Relaxed crystal structures

Ho2Au3Al4Si2 (Cmmm), relaxed in r2SCAN:
{"group": "Cmmm", "cell": {"a": 4.188, "b": 24.053, "c": 4.108}, "sites": [["Ho", "4i", 0, 0.1802, 0], ["Au", "2a", 0, 0, 0], ["Au", "4j", 0, 0.3735, 0.5], ["Al", "4i", 0, 0.4372, 0], ["Al", "4j", 0, 0.065, 0.5], ["Si", "4j", 0, 0.2737, 0.5]]}

Dy3OsSi3 (C2/m), relaxed in r2SCAN:
{"group": "C2/m", "cell": {"a": 10.591, "b": 4.216, "c": 13.522, "beta": 111.09}, "sites": [["Dy", "4i", 0.0188, 0, 0.3747], ["Dy", "4i", 0.1028, 0, 0.9206], ["Dy", "4i", 0.245, 0, 0.229], ["Os", "4i", 0.2525, 0, 0.5867], ["Si", "4i", 0.3627, 0, 0.4581], ["Si", "4i", 0.39, 0, 0.9258], ["Si", "4i", 0.4472, 0, 0.7609]]}

Ni2Cu3Ga8 (Cmmm), relaxed in r2SCAN:
{"group": "Cmmm", "cell": {"a": 8.053, "b": 11.64, "c": 4.021}, "sites": [["Ni", "4i", 0, 0.2508, 0], ["Cu", "2a", 0, 0, 0], ["Cu", "4h", 0.2439, 0, 0.5], ["Ga", "4j", 0, 0.1409, 0.5], ["Ga", "4j", 0, 0.3752, 0.5], ["Ga", "8p", 0.2427, 0.3666, 0]]}

Ni2Cu3Ga8 (R-3m), relaxed in r2SCAN:
{"group": "R-3m", "cell": {"a": 4.066, "c": 39.61}, "sites": [["Cu", "3a", 0, 0, 0], ["Cu", "6c", 0, 0, 0.1229], ["Ni", "6c", 0, 0, 0.2459], ["Ga", "6c", 0, 0, 0.0602], ["Ga", "6c", 0, 0, 0.1843], ["Ga", "6c", 0, 0, 0.3099], ["Ga", "6c", 0, 0, 0.4322]]}

Ag8In (I4/mmm), relaxed in r2SCAN:
{"group": "I4/mmm", "cell": {"a": 8.74, "c": 4.187}, "sites": [["Ag", "8h", 0.3315, 0.3315, 0], ["Ag", "8i", 0.3354, 0, 0], ["In", "2a", 0, 0, 0]]}
